Relaxed structures: P4/mmm Ba2Nb5O9(001) on I4/mcm CuAl2(110)

6 cells of Ba2Nb5O9(001) on 5 of CuAl2(110), with [010] along [1-13]; the film is strained by +0.3% and −3.0% in the plane and +1.1% along its normal. The learned potential PET-MAD placed the film on the substrate, for up to three pairs of terminations. DFT then relaxed up to 6 Å on each side of the interface, with the rest of the substrate held and the rest of the film rigid, and the same atoms of each slab alone.

The interface (60 Al, 12 Ba, 30 Cu, 30 Nb and 54 O atoms), relaxed in r2SCAN+rVV10:
186
Lattice="7.1868 4.2355 0 -9.5824 8.4711 0 0 0 38.4" pbc="T T F"
Al -0.008 0.748 7.478
Al -0.005 3.498 7.476
Al 4.786 3.497 7.476
Al -2.404 4.984 7.478
Al 2.387 4.984 7.478
Al -7.192 7.733 7.476
Al -2.401 7.733 7.476
Al 2.391 7.733 7.476
Al -4.8 9.219 7.478
Al -0.008 9.219 7.478
Al -2.4 2.121 8.727
Al 2.391 2.121 8.727
Al -4.796 6.357 8.727
Al -0.004 6.357 8.727
Al -2.4 10.592 8.727
Cu -3.598 4.24 9.615
Cu -1.201 4.241 9.612
Cu 1.194 4.24 9.615
Cu 3.59 4.241 9.612
Cu 5.985 4.24 9.615
Cu -8.388 8.476 9.612
Cu -5.993 8.476 9.615
Cu -3.597 8.476 9.612
Cu -1.202 8.476 9.615
Cu 1.195 8.476 9.612
Al -0.005 2.123 10.315
Al -7.192 6.359 10.315
Al -2.401 6.359 10.315
Al 2.39 6.359 10.315
Al -4.797 10.594 10.315
Al -2.398 3.469 11.709
Al 2.394 3.469 11.709
Al -4.794 5.017 11.711
Al -0.003 5.017 11.711
Al 4.788 5.017 11.711
Al -4.793 7.704 11.709
Al -0.002 7.704 11.709
Al -7.19 9.252 11.711
Al -2.399 9.252 11.711
Al -2.398 11.94 11.709
Al 0 2.118 13.035
Al -7.187 6.353 13.035
Al -2.396 6.353 13.035
Al 2.396 6.353 13.035
Al -4.791 10.589 13.035
Cu -3.594 4.237 13.832
Cu -1.207 4.244 13.837
Cu 1.188 4.249 13.835
Cu 3.584 4.235 13.837
Cu 5.984 4.222 13.83
Cu -8.385 8.472 13.835
Cu -5.985 8.487 13.83
Cu -3.584 8.473 13.837
Cu -1.189 8.461 13.835
Cu 1.206 8.464 13.837
Al 2.378 2.136 14.641
Al 4.786 6.347 14.602
Al -4.787 6.362 14.602
Al -0.001 6.355 14.628
Al -2.379 10.573 14.641
Al -0.021 0.796 15.919
Al -7.166 7.677 15.919
Al 0.014 3.511 15.968
Al 4.766 3.487 15.956
Al -2.39 5.02 15.962
Al 2.392 4.972 16
Al -2.393 7.737 16
Al 2.39 7.689 15.962
Al -4.766 9.221 15.956
Al -0.015 9.198 15.969
Al -2.404 2.128 17.395
Al 2.335 2.174 17.436
Al -4.784 6.344 17.394
Al 0 6.354 17.417
Al -2.336 10.533 17.436
Cu -8.385 8.472 17.939
Cu -3.594 4.236 18.011
Cu -1.178 4.2 18.037
Cu 5.989 4.269 18.026
Cu -5.99 8.439 18.027
Cu 1.177 8.507 18.037
Cu 1.194 4.29 18.213
Cu 3.587 4.297 18.172
Cu -3.587 8.411 18.171
Cu -1.194 8.418 18.213
Al -4.791 10.589 18.442
Al -0.009 2.075 18.826
Al -7.178 6.397 18.826
Al -2.427 6.221 18.87
Al 2.426 6.487 18.87
Nb 0 6.353 20.288
O 0.164 1.831 20.678
Nb -3.592 4.235 20.716
Nb 5.531 4.86 20.74
O -1.905 5.502 20.675
O -7.35 6.639 20.678
O 1.907 7.203 20.675
Nb -5.53 7.846 20.74
O -2.578 2.456 20.764
Nb 2.044 2.897 20.767
O -4.607 6.015 20.764
O -6.567 9.589 20.779
Nb -2.042 9.809 20.768
O -3.014 11.588 20.779
O 3.768 3.912 20.852
O 0.917 4.618 20.857
O -0.915 8.088 20.857
O -3.767 8.793 20.852
Nb 0.203 1.775 22.781
Nb -2.601 2.499 22.816
O -0.802 3.54 22.827
Nb -1.833 5.283 22.815
Nb -4.583 5.97 22.816
Nb -7.387 6.694 22.781
Nb 1.835 7.422 22.815
O -8.384 8.47 22.819
O 0.804 9.165 22.828
Nb -6.593 9.537 22.832
Nb -2.987 11.639 22.832
Nb 3.778 3.881 22.918
Nb 0.982 4.618 22.863
O 2.796 5.652 22.884
O -2.795 7.053 22.885
Nb -0.98 8.086 22.863
Nb -3.776 8.824 22.918
O -4.79 10.588 22.905
Nb -3.593 4.234 24.847
O 0.196 1.771 24.934
Nb 1.983 2.822 24.858
Nb 5.6 4.948 24.856
Nb 0.001 6.352 24.862
O -7.381 6.697 24.934
Nb -5.598 7.756 24.856
Nb -1.982 9.882 24.858
O -2.585 2.481 24.974
O 3.788 3.89 25.027
O 0.982 4.589 25.014
O -1.801 5.3 24.959
O -4.599 5.988 24.974
O 1.803 7.404 24.959
O -0.979 8.116 25.014
O -3.787 8.815 25.027
O -6.6 9.521 24.982
O -2.98 11.655 24.983
Ba -0.795 3.53 26.894
Ba 2.798 5.648 26.894
Ba -2.791 7.06 26.894
Ba -8.381 8.472 26.894
Ba 0.802 9.178 26.894
Ba -4.788 10.589 26.894
O 1.994 2.82 27.039
O -3.596 4.232 27.039
O 5.588 4.938 27.039
O -0.002 6.35 27.039
O -5.592 7.761 27.039
O -1.999 9.879 27.039
O 0.199 1.762 29.047
O -2.596 2.469 29.04
Nb 1.997 2.823 29.025
O 3.792 3.88 29.047
Nb -3.593 4.235 29.025
O 0.998 4.586 29.04
Nb 5.591 4.941 29.025
O -1.798 5.292 29.047
O -4.592 5.998 29.04
Nb 0.001 6.352 29.025
O -7.387 6.704 29.047
O 1.796 7.41 29.047
Nb -5.589 7.764 29.025
O -0.999 8.116 29.04
O -3.794 8.822 29.047
O -6.589 9.528 29.04
Nb -1.996 9.882 29.025
O -2.995 11.646 29.04
Ba -0.793 3.532 30.925
Ba 2.8 5.65 30.925
Ba -2.789 7.061 30.925
Ba -8.379 8.473 30.925
Ba 0.804 9.179 30.925
Ba -4.786 10.591 30.925
O 1.992 2.815 31.022
O -3.598 4.227 31.022
O 5.585 4.933 31.022
O -0.004 6.345 31.022
O -5.594 7.757 31.022
O -2.001 9.874 31.022

The strained slab of P4/mmm Ba2Nb5O9(001) alone (12 Ba, 30 Nb and 54 O atoms), relaxed in r2SCAN+rVV10:
96
Lattice="7.1868 4.2355 0 -9.5824 8.4711 0 0 0 24" pbc="T T F"
O 0.198 1.759 6.895
O -2.596 2.464 6.881
O 3.792 3.877 6.895
O 0.997 4.582 6.881
O -1.798 5.29 6.895
O -4.592 5.994 6.881
O -7.388 6.701 6.895
O 1.796 7.407 6.895
O -0.999 8.112 6.881
O -3.794 8.819 6.895
O -6.589 9.524 6.881
O -2.995 11.642 6.881
Nb 1.997 2.818 6.979
Nb -3.593 4.23 6.979
Nb 5.59 4.936 6.979
Nb 0.001 6.348 6.979
Nb -5.589 7.76 6.979
Nb -1.996 9.877 6.979
Nb 0.199 1.758 8.945
Nb 3.791 3.876 8.945
Nb -1.798 5.288 8.945
Nb -7.388 6.7 8.945
Nb 1.796 7.406 8.945
Nb -3.794 8.818 8.945
Nb -2.597 2.466 8.952
O -0.799 3.524 9.035
Nb 0.997 4.584 8.952
O 2.794 5.641 9.035
Nb -4.593 5.995 8.952
O -2.795 7.053 9.035
Nb -0.999 8.114 8.952
O -8.385 8.465 9.035
O 0.798 9.171 9.035
Nb -6.589 9.526 8.952
O -4.792 10.583 9.035
Nb -2.996 11.643 8.952
Nb 1.996 2.817 11.007
Nb -3.594 4.229 11.007
Nb 5.589 4.935 11.007
Nb -0.001 6.347 11.007
Nb -5.591 7.758 11.007
Nb -1.997 9.876 11.007
O 0.198 1.759 11.107
O -2.596 2.465 11.106
O 3.792 3.877 11.107
O 0.998 4.582 11.106
O -1.798 5.288 11.107
O -4.592 5.994 11.106
O -7.388 6.7 11.107
O 1.795 7.406 11.107
O -0.999 8.112 11.106
O -3.794 8.818 11.107
O -6.589 9.524 11.106
O -2.995 11.642 11.106
Ba -0.797 3.525 13.02
Ba 2.796 5.643 13.02
Ba -2.793 7.054 13.02
Ba -8.383 8.466 13.02
Ba 0.8 9.172 13.02
Ba -4.79 10.584 13.02
O 1.992 2.814 13.164
O -3.598 4.226 13.164
O 5.585 4.932 13.164
O -0.004 6.344 13.164
O -5.594 7.756 13.164
O -2.001 9.874 13.164
O 0.197 1.757 15.173
O -2.598 2.463 15.166
Nb 1.995 2.817 15.151
O 3.79 3.874 15.173
Nb -3.595 4.229 15.151
O 0.996 4.581 15.166
Nb 5.589 4.935 15.151
O -1.8 5.286 15.173
O -4.594 5.993 15.166
Nb -0.001 6.347 15.151
O -7.389 6.698 15.173
O 1.794 7.404 15.173
Nb -5.591 7.759 15.151
O -1.001 8.11 15.166
O -3.796 8.816 15.173
O -6.59 9.522 15.166
Nb -1.998 9.877 15.151
O -2.997 11.64 15.166
O 1.99 2.81 17.148
Ba -0.795 3.526 17.05
O -3.6 4.221 17.148
O 5.583 4.927 17.148
Ba 2.798 5.644 17.05
O -0.007 6.339 17.148
Ba -2.791 7.056 17.05
O -5.596 7.751 17.148
Ba -8.381 8.468 17.05
Ba 0.802 9.174 17.05
O -2.003 9.869 17.148
Ba -4.788 10.585 17.05

The interface (60 Al, 12 Ba, 30 Cu, 30 Nb and 54 O atoms), relaxed in r2SCAN+rVV10:
186
Lattice="7.1868 4.2355 0 -9.5824 8.4711 0 0 0 38.4" pbc="T T F"
Al -0.008 0.748 7.252
Al -0.005 3.498 7.25
Al 4.786 3.497 7.25
Al -2.404 4.984 7.252
Al 2.387 4.984 7.252
Al -7.192 7.733 7.25
Al -2.401 7.733 7.25
Al 2.391 7.733 7.25
Al -4.8 9.219 7.252
Al -0.008 9.219 7.252
Al -2.4 2.121 8.501
Al 2.391 2.121 8.501
Al -4.796 6.357 8.501
Al -0.004 6.357 8.501
Al -2.4 10.592 8.501
Cu -3.598 4.24 9.389
Cu -1.201 4.241 9.387
Cu 1.194 4.24 9.389
Cu 3.59 4.241 9.387
Cu 5.985 4.24 9.389
Cu -8.388 8.476 9.387
Cu -5.993 8.476 9.389
Cu -3.597 8.476 9.387
Cu -1.202 8.476 9.389
Cu 1.195 8.476 9.387
Al -0.005 2.123 10.09
Al -7.192 6.359 10.09
Al -2.401 6.359 10.09
Al 2.39 6.359 10.09
Al -4.797 10.594 10.09
Al -2.398 3.469 11.483
Al 2.394 3.469 11.483
Al -4.794 5.017 11.485
Al -0.003 5.017 11.485
Al 4.788 5.017 11.485
Al -4.793 7.704 11.483
Al -0.002 7.704 11.483
Al -7.19 9.252 11.485
Al -2.399 9.252 11.485
Al -2.398 11.94 11.483
Al 0 2.118 12.81
Al -7.187 6.353 12.81
Al -2.396 6.353 12.81
Al 2.396 6.353 12.81
Al -4.791 10.589 12.81
Cu -3.594 4.237 13.614
Cu -1.2 4.236 13.592
Cu 1.196 4.245 13.584
Cu 3.597 4.235 13.611
Cu 6 4.222 13.596
Cu -8.385 8.472 13.585
Cu -6.001 8.488 13.596
Cu -3.597 8.473 13.611
Cu -1.197 8.463 13.584
Cu 1.2 8.472 13.591
Al -2.371 2.115 14.374
Al 2.364 2.122 14.393
Al -4.817 6.359 14.373
Al 0 6.354 14.384
Al -2.364 10.586 14.393
Al 0.022 0.746 15.723
Al 0.009 3.486 15.712
Al 4.798 3.523 15.695
Al -2.366 4.947 15.72
Al 2.387 4.98 15.705
Al -7.207 7.725 15.722
Al -2.387 7.729 15.704
Al 2.367 7.759 15.72
Al -4.798 9.186 15.694
Al -0.007 9.221 15.711
Al 0.002 6.353 17.087
Al -2.279 2.111 17.18
Al 2.272 2.109 17.176
Al -4.907 6.36 17.179
Al -2.27 10.597 17.175
Cu -3.592 4.235 17.813
Cu 1.188 4.201 17.829
Cu 6.015 4.265 17.826
Cu -6.013 8.441 17.825
Cu -1.186 8.506 17.829
Cu -1.162 4.158 17.907
Cu 3.596 4.256 17.865
Cu -8.383 8.469 17.89
Cu -3.594 8.452 17.865
Cu 1.164 8.548 17.904
Al -4.791 10.589 18.007
Al -2.383 6.324 18.137
Al 2.385 6.383 18.142
Al 0.074 2.012 18.89
Al -7.256 6.454 18.889
O 0.159 1.9 20.776
Ba -2.662 2.477 20.827
Ba -4.514 5.98 20.827
O -7.336 6.56 20.775
Ba -6.55 9.58 20.837
Ba -3.021 11.582 20.835
Ba -0.979 8.039 20.949
Ba 0.993 4.651 20.952
O 3.77 3.87 21.057
O -1.782 5.366 21.078
O 1.792 7.324 21.077
O -3.763 8.82 21.057
O -8.379 8.463 22.755
Nb 0.199 1.762 22.893
O 1.98 2.808 22.922
O -0.798 3.509 22.943
Nb 3.805 3.882 22.925
O 5.616 4.938 22.887
Nb -7.375 6.694 22.893
O -5.605 7.753 22.889
Nb -3.793 8.809 22.924
O 0.809 9.183 22.941
O -1.969 9.883 22.92
O -3.588 4.228 22.966
Nb -1.799 5.279 22.961
O 2.813 5.643 23.027
O 0.005 6.345 23.027
O -2.801 7.049 23.026
Nb 1.811 7.413 22.962
O -4.785 10.581 22.981
O 0.217 1.715 24.859
O -7.394 6.74 24.858
Ba -2.588 2.456 25.024
O 3.81 3.864 24.957
Ba 1.01 4.582 25.024
O -1.795 5.267 24.971
Ba -4.587 5.999 25.023
O 1.804 7.425 24.971
Ba -0.999 8.109 25.024
O -3.799 8.828 24.957
Ba -6.577 9.53 25.007
Ba -2.994 11.631 25.007
O 2.001 2.815 26.981
O -0.794 3.521 26.973
O -3.589 4.226 26.981
O 5.594 4.933 26.981
O 2.8 5.638 26.973
O 0.004 6.344 26.981
O -2.79 7.05 26.973
O -5.585 7.756 26.981
O -8.38 8.462 26.973
O 0.803 9.168 26.973
O -1.992 9.874 26.981
O -4.786 10.58 26.973
Nb 0.205 1.757 27.073
Nb 3.799 3.874 27.073
Nb -1.791 5.286 27.073
Nb -7.381 6.698 27.073
Nb 1.803 7.404 27.073
Nb -3.787 8.816 27.073
O -2.591 2.461 29.028
O 1.002 4.578 29.028
O -4.588 5.99 29.028
O -0.994 8.108 29.028
O -6.584 9.52 29.028
O -2.991 11.638 29.028
Nb -0.791 3.515 29.145
Nb 2.803 5.633 29.145
Nb -2.787 7.045 29.145
Nb -8.377 8.457 29.145
Nb 0.806 9.163 29.145
Nb -4.783 10.575 29.145
Nb 2 2.815 29.16
Nb -3.589 4.227 29.16
Nb 5.594 4.933 29.16
Nb 0.004 6.345 29.16
Nb -5.586 7.756 29.16
Nb -1.992 9.874 29.16
Nb 0.208 1.764 31.106
Nb 3.802 3.881 31.106
Nb -1.788 5.293 31.106
Nb -7.378 6.705 31.106
Nb 1.805 7.411 31.106
Nb -3.785 8.823 31.106
O 1.999 2.818 31.211
O -0.796 3.523 31.232
O -3.591 4.23 31.211
O 5.592 4.936 31.211
O 2.797 5.64 31.232
O 0.003 6.347 31.211
O -2.792 7.052 31.232
O -5.587 7.759 31.211
O -8.382 8.464 31.232
O 0.801 9.17 31.232
O -1.994 9.877 31.211
O -4.789 10.582 31.232

The strained slab of P4/mmm Ba2Nb5O9(001) alone (12 Ba, 30 Nb and 54 O atoms), relaxed in r2SCAN+rVV10:
96
Lattice="7.1868 4.2355 0 -9.5824 8.4711 0 0 0 24" pbc="T T F"
O 0.206 1.756 6.89
Ba -2.586 2.464 6.933
O 3.799 3.873 6.89
Ba 1.007 4.582 6.933
O -1.79 5.285 6.89
Ba -4.583 5.994 6.933
O -7.38 6.697 6.89
O 1.803 7.403 6.89
Ba -0.989 8.112 6.933
O -3.787 8.815 6.89
Ba -6.579 9.524 6.933
Ba -2.986 11.641 6.933
Nb 0.207 1.757 8.849
O 2.004 2.815 8.834
O -0.791 3.522 8.838
Nb 3.801 3.875 8.849
O -3.586 4.227 8.834
O 5.597 4.933 8.834
Nb -1.789 5.287 8.849
O 2.803 5.639 8.838
O 0.007 6.345 8.834
Nb -7.379 6.698 8.849
O -2.787 7.051 8.838
Nb 1.805 7.404 8.849
O -5.583 7.757 8.834
O -8.377 8.463 8.838
Nb -3.785 8.816 8.849
O 0.806 9.169 8.838
O -1.989 9.875 8.834
O -4.784 10.581 8.838
O 0.207 1.757 10.842
O 3.8 3.874 10.842
O -1.79 5.286 10.842
O -7.379 6.698 10.842
O 1.804 7.404 10.842
O -3.786 8.816 10.842
Ba -2.587 2.462 10.982
Ba 1.006 4.58 10.982
Ba -4.584 5.992 10.982
Ba -0.99 8.11 10.982
Ba -6.58 9.521 10.982
Ba -2.987 11.639 10.982
O 2.003 2.814 12.901
O -0.791 3.521 12.893
O -3.587 4.226 12.901
O 5.596 4.932 12.901
O 2.802 5.638 12.893
O 0.007 6.344 12.901
O -2.788 7.05 12.893
O -5.583 7.756 12.901
O -8.378 8.462 12.893
O 0.806 9.168 12.893
O -1.99 9.874 12.901
O -4.784 10.58 12.893
Nb 0.208 1.756 12.994
Nb 3.801 3.874 12.994
Nb -1.789 5.286 12.994
Nb -7.378 6.698 12.994
Nb 1.805 7.404 12.994
Nb -3.785 8.816 12.994
O -2.589 2.46 14.949
O 1.004 4.578 14.949
O -4.585 5.99 14.949
O -0.992 8.108 14.949
O -6.582 9.52 14.949
O -2.988 11.637 14.949
Nb 2.003 2.815 15.08
Nb -0.788 3.515 15.066
Nb -3.587 4.227 15.08
Nb 5.596 4.932 15.08
Nb 2.805 5.633 15.066
Nb 0.006 6.344 15.08
Nb -2.785 7.045 15.066
Nb -5.584 7.756 15.08
Nb -8.374 8.457 15.066
Nb 0.809 9.162 15.066
Nb -1.99 9.874 15.08
Nb -4.781 10.574 15.066
Nb 0.211 1.763 17.026
Nb 3.804 3.881 17.026
Nb -1.786 5.293 17.026
Nb -7.376 6.705 17.026
Nb 1.808 7.411 17.026
Nb -3.782 8.822 17.026
O 2.001 2.817 17.132
O -3.589 4.229 17.132
O 5.595 4.935 17.132
O 0.005 6.347 17.132
O -5.585 7.759 17.132
O -1.992 9.877 17.132
O -0.794 3.522 17.152
O 2.8 5.64 17.152
O -2.79 7.052 17.152
O -8.38 8.464 17.152
O 0.803 9.17 17.152
O -4.786 10.582 17.152

The interface (60 Al, 12 Ba, 30 Cu, 30 Nb and 54 O atoms), relaxed in r2SCAN+rVV10:
186
Lattice="7.1868 4.2355 0 -9.5824 8.4711 0 0 0 38.4" pbc="T T F"
Al -0.003 2.121 7.519
Al -7.19 6.357 7.519
Al -2.399 6.357 7.519
Al 2.392 6.357 7.519
Al -4.795 10.592 7.519
Cu -3.593 4.236 7.954
Cu -1.198 4.237 7.958
Cu 1.199 4.236 7.954
Cu 3.593 4.237 7.958
Cu 5.99 4.236 7.954
Cu -8.385 8.473 7.958
Cu -5.988 8.471 7.954
Cu -3.594 8.473 7.958
Cu -1.197 8.471 7.954
Cu 1.197 8.473 7.958
Al -2.396 2.119 8.667
Al 2.395 2.119 8.667
Al -4.792 6.355 8.667
Al 0 6.355 8.667
Al -2.396 10.59 8.667
Al -0.001 0.754 10.06
Al -0.002 3.489 10.059
Al 4.79 3.489 10.059
Al -2.397 4.99 10.06
Al 2.395 4.99 10.06
Al -7.188 7.725 10.059
Al -2.397 7.725 10.059
Al 2.394 7.725 10.059
Al -4.792 9.226 10.06
Al -0.001 9.226 10.06
Al -2.395 2.118 11.393
Al 2.396 2.118 11.393
Al -4.791 6.354 11.393
Al 0 6.354 11.393
Al -2.395 10.589 11.393
Cu -3.593 4.236 12.146
Cu -1.198 4.236 12.146
Cu 1.198 4.236 12.146
Cu 3.593 4.236 12.146
Cu 5.989 4.236 12.146
Cu -8.385 8.471 12.146
Cu -5.989 8.471 12.146
Cu -3.593 8.471 12.146
Cu -1.198 8.471 12.146
Cu 1.198 8.471 12.146
Al 0 2.118 12.915
Al -7.187 6.353 12.915
Al -2.396 6.353 12.915
Al 2.396 6.353 12.915
Al -4.791 10.589 12.915
Al -4.777 5.024 14.239
Al -0.03 7.64 14.222
Al -2.388 3.454 14.291
Al 2.389 3.461 14.288
Al 0.009 4.953 14.292
Al 4.792 4.976 14.324
Al -4.797 7.717 14.27
Al -7.194 9.256 14.261
Al -2.403 9.258 14.268
Al -2.398 11.971 14.34
Al 2.394 6.278 15.618
Al -2.392 6.366 15.629
Al -0.062 10.598 15.639
Al -0.053 2.152 15.681
Al -4.742 10.614 15.679
Cu 1.192 8.399 16.229
Cu -5.983 8.541 16.327
Cu 3.576 4.165 16.401
Cu -3.586 4.251 16.373
Cu -3.602 8.488 16.428
Cu -1.222 8.461 16.362
Cu 1.18 4.226 16.488
Cu -1.219 4.276 16.481
Cu -8.409 8.58 16.491
Cu 5.991 4.238 16.571
Al -4.793 6.357 17.175
Al 4.674 6.314 17.413
Al -0.102 6.429 17.409
Al 2.407 2.111 17.547
Al -2.382 10.496 17.536
Al 2.338 7.431 18.239
Al -7.13 7.496 18.206
Al 0.236 9.142 18.401
Al 4.917 3.19 18.587
Al -2.314 7.874 18.621
Al -0.316 1.343 18.679
Al -0.175 4.083 18.708
Al 2.565 4.687 18.7
Al -2.82 5.16 18.709
Al -4.944 8.994 18.722
Nb 1.144 2.733 20.623
O -0.073 4.456 20.642
Nb 4.614 5.033 20.647
O -2.836 5.202 20.633
Nb -0.979 6.311 20.589
O -2.047 8.072 20.622
O -4.807 8.791 20.634
Nb -2.954 9.941 20.61
O -4.079 11.627 20.647
O -0.664 1.589 20.657
O 2.755 4.023 20.672
O -5.607 5.957 20.778
O 3.624 6.738 20.79
O 0.757 7.312 20.8
Nb -6.618 7.684 20.803
Nb 2.467 8.403 20.751
O -7.524 9.467 20.777
O -1.219 10.94 20.785
Nb 0.012 4.537 22.736
Nb -2.775 5.264 22.746
Nb -2.001 8.075 22.741
Nb -4.771 8.802 22.748
Nb -0.775 1.732 22.78
O -1.783 3.492 22.77
Nb 2.816 3.87 22.793
O 1.797 5.61 22.813
Nb -5.593 5.954 22.841
Nb 3.602 6.676 22.838
O -3.793 7.019 22.764
O -9.377 8.439 22.824
O -0.213 9.131 22.819
Nb -7.576 9.505 22.838
O -5.779 10.566 22.775
Nb -3.994 11.629 22.757
Nb 0.794 7.367 22.861
Nb -1.207 10.9 22.855
Nb 1.004 2.796 24.802
Nb -4.584 4.2 24.814
Nb 4.602 4.908 24.802
Nb -1.009 6.309 24.794
Nb -6.577 7.733 24.809
Nb -3.001 9.84 24.797
O -0.786 1.728 24.912
O 2.798 3.857 24.921
O -0.006 4.547 24.887
O -2.786 5.257 24.889
O -2.007 8.073 24.891
O -4.783 8.792 24.89
O -3.996 11.61 24.901
O -5.571 5.972 24.966
O 3.616 6.676 24.968
O 0.793 7.368 24.975
O -7.569 9.511 24.963
O -1.203 10.905 24.969
Ba -1.791 3.495 26.844
Ba 1.803 5.613 26.844
Ba -3.787 7.025 26.844
Ba -9.377 8.436 26.844
Ba -0.194 9.142 26.844
Ba -5.784 10.554 26.844
O 0.998 2.785 26.988
O -4.591 4.197 26.988
O 4.592 4.903 26.988
O -0.998 6.314 26.988
O -6.588 7.726 26.988
O -2.994 9.844 26.988
O -0.797 1.727 28.997
Nb 1.001 2.788 28.975
O 2.796 3.845 28.997
Nb -4.588 4.199 28.975
O 0.002 4.551 28.99
Nb 4.595 4.905 28.975
O -2.793 5.257 28.997
O -5.588 5.963 28.99
Nb -0.995 6.317 28.975
O 3.595 6.669 28.99
O 0.8 7.374 28.997
Nb -6.585 7.729 28.975
O -1.995 8.081 28.99
O -4.79 8.786 28.997
O -7.584 9.492 28.99
Nb -2.991 9.847 28.975
O -1.196 10.904 28.997
O -3.991 11.61 28.99
Ba -1.789 3.497 30.874
Ba 1.805 5.614 30.874
Ba -3.785 7.026 30.874
Ba -9.375 8.438 30.874
Ba -0.192 9.144 30.874
Ba -5.781 10.556 30.874
O 0.996 2.78 30.972
O -4.594 4.192 30.972
O 4.59 4.898 30.972
O -1 6.309 30.972
O -6.59 7.721 30.972
O -2.997 9.839 30.972
